Relaxed structures from a DFT study of one Cd atom on free-standing graphene with a six-atom hole (one ring) whose 6 rim atoms are replaced by O

They can include metastable forms and reference structures, such as a clean host or a free molecule. Learned potentials proposed many of the starting structures, and made any amorphous part.

A slab (C60CdO6), relaxed in r2SCAN+rVV10:
67
Lattice="14.7285 0 0 -7.3642 12.7552 0 0 0 14" pbc="T T F"
C 3.66 0.649 5.338
C 11.104 0.649 5.326
C 6.141 0.652 5.327
C 8.623 0.652 5.321
C 4.905 1.346 5.337
C 9.86 1.346 5.326
O 2.465 1.357 5.344
C 7.382 1.365 5.328
O 12.3 1.357 5.332
C 2.449 2.747 5.347
C 12.316 2.747 5.334
O 0.018 2.769 5.339
C 4.916 2.772 5.346
C 7.382 2.772 5.338
C 9.848 2.773 5.334
C -1.193 3.451 5.335
C 1.229 3.451 5.344
C 6.142 3.481 5.347
C 8.622 3.481 5.34
C 11.089 3.476 5.335
C -1.211 4.877 5.33
C 1.247 4.877 5.341
C 8.616 4.909 5.346
C 11.072 4.894 5.335
C -2.431 5.601 5.327
C 0.018 5.6 5.33
C 2.468 5.601 5.346
C 9.835 5.612 5.341
C -2.434 7.032 5.322
C 0.019 7.016 5.322
C 2.47 7.032 5.34
C 9.832 7.043 5.341
C -1.215 7.736 5.316
C 1.252 7.736 5.327
C -3.672 7.75 5.331
C 3.709 7.75 5.343
C 8.612 7.767 5.346
C -3.689 9.169 5.331
C -1.222 9.164 5.317
C 1.258 9.164 5.32
C 3.725 9.169 5.333
C 6.171 9.193 5.343
C 8.594 9.193 5.342
C -4.915 9.898 5.337
C -2.448 9.872 5.324
C 0.018 9.872 5.316
C 2.484 9.872 5.323
C 4.951 9.898 5.336
O 7.383 9.875 5.343
O -4.9 11.287 5.337
C -2.46 11.298 5.325
C 0.018 11.28 5.316
C 2.496 11.298 5.319
O 4.936 11.287 5.329
C -3.704 11.996 5.333
C -1.223 11.993 5.321
C 1.259 11.993 5.316
C 3.74 11.996 5.324
C 3.675 3.475 5.351
C 3.692 4.894 5.353
C 6.149 4.909 5.354
C 4.93 5.612 5.355
C 7.382 5.628 5.352
C 4.933 7.043 5.351
C 7.382 7.044 5.351
C 6.153 7.767 5.35
Cd -1.304 6.558 8.684

A slab (C60CdO6), relaxed in r2SCAN+rVV10:
67
Lattice="14.7285 0 0 -7.3642 12.7552 0 0 0 14" pbc="T T F"
C 11.134 0.724 5.345
O 12.33 1.432 5.344
O 0.048 2.845 5.333
C 2.479 2.822 5.348
C 12.346 2.822 5.339
C -1.163 3.526 5.332
C 1.26 3.526 5.336
C 11.119 3.551 5.344
C -1.181 4.953 5.325
C 1.278 4.953 5.329
C 3.722 4.97 5.347
C 11.103 4.97 5.339
C -2.401 5.676 5.328
C 0.048 5.676 5.321
C 2.498 5.677 5.333
C 9.865 5.688 5.346
C -2.404 7.108 5.325
C 0.048 7.092 5.317
C 2.501 7.108 5.327
C 4.963 7.119 5.345
C 9.862 7.119 5.342
C -3.642 7.826 5.333
C -1.185 7.811 5.32
C 1.282 7.811 5.317
C 3.739 7.826 5.333
C 6.183 7.843 5.348
C 8.642 7.843 5.347
C -3.659 9.244 5.337
C -1.192 9.239 5.324
C 1.288 9.239 5.316
C 3.756 9.245 5.329
C 6.201 9.269 5.344
C 8.624 9.269 5.345
C -2.418 9.947 5.334
C 0.048 9.948 5.321
C 2.515 9.947 5.322
C -4.885 9.973 5.344
C 4.982 9.973 5.337
O 7.413 9.95 5.347
O -4.87 11.363 5.347
C -2.43 11.374 5.345
C 0.048 11.355 5.334
C 2.526 11.374 5.33
O 4.966 11.363 5.336
C -1.193 12.069 5.347
C 1.289 12.069 5.337
C 3.771 12.071 5.338
C 3.691 0.724 5.356
C 6.172 0.727 5.359
C 8.653 0.727 5.352
O 2.495 1.433 5.353
C 4.935 1.422 5.362
C 7.412 1.44 5.362
C 9.89 1.422 5.352
C 4.946 2.848 5.363
C 7.412 2.848 5.366
C 9.879 2.848 5.354
C 3.705 3.551 5.354
C 6.172 3.556 5.366
C 8.652 3.556 5.361
C 6.179 4.984 5.361
C 8.646 4.984 5.357
C 4.96 5.688 5.352
C 7.412 5.704 5.359
C 7.412 7.12 5.353
C -3.674 12.071 5.35
Cd 1.304 10.629 8.684

A slab (C60CdO6), relaxed in r2SCAN+rVV10:
67
Lattice="14.7285 0 0 -7.3642 12.7552 0 0 0 14" pbc="T T F"
C 3.642 0.704 5.937
C 6.122 0.708 5.945
C 8.604 0.708 5.94
C 11.084 0.704 5.928
O 2.445 1.413 5.928
C 4.886 1.403 5.945
C 7.363 1.421 5.946
C 9.841 1.403 5.935
O 12.281 1.413 5.918
O -0.001 2.825 5.922
C 2.43 2.804 5.94
C 7.363 2.828 5.949
C 9.829 2.829 5.937
C 12.296 2.804 5.927
C -1.213 3.507 5.929
C 1.211 3.507 5.937
C 8.603 3.536 5.944
C 11.07 3.532 5.932
C -1.23 4.934 5.933
C 1.228 4.934 5.943
C 8.596 4.965 5.943
C 11.053 4.95 5.934
C -2.45 5.657 5.933
C -0.001 5.656 5.939
C 7.363 5.684 5.947
C 9.815 5.668 5.937
C -2.453 7.088 5.934
C -0.001 7.072 5.94
C 2.451 7.088 5.948
C 4.914 7.099 5.949
C 7.363 7.1 5.94
C 9.813 7.099 5.934
C -3.691 7.806 5.932
C -1.235 7.792 5.936
C 1.232 7.792 5.944
C 3.689 7.806 5.947
C 6.134 7.823 5.941
C 8.592 7.823 5.933
C -3.708 9.225 5.93
C -1.241 9.22 5.936
C 1.239 9.22 5.94
C 3.706 9.225 5.938
C 6.151 9.249 5.931
C 8.575 9.249 5.926
C -2.467 9.928 5.933
C -0.001 9.928 5.938
C 2.465 9.928 5.937
O 7.363 9.931 5.917
C -4.934 9.953 5.926
C 4.932 9.953 5.93
O -4.919 11.344 5.918
C -0.001 11.336 5.939
O 4.917 11.344 5.917
C -2.479 11.354 5.935
C 2.476 11.354 5.934
C -1.242 12.049 5.94
C 1.24 12.049 5.938
C -3.722 12.052 5.931
C 3.72 12.052 5.927
C 4.897 2.829 5.951
C 3.656 3.531 5.95
C 6.123 3.537 5.953
C 3.673 4.95 5.954
C 6.13 4.965 5.953
C 2.448 5.657 5.95
C 4.911 5.668 5.954
Cd 7.348 12.733 8.083
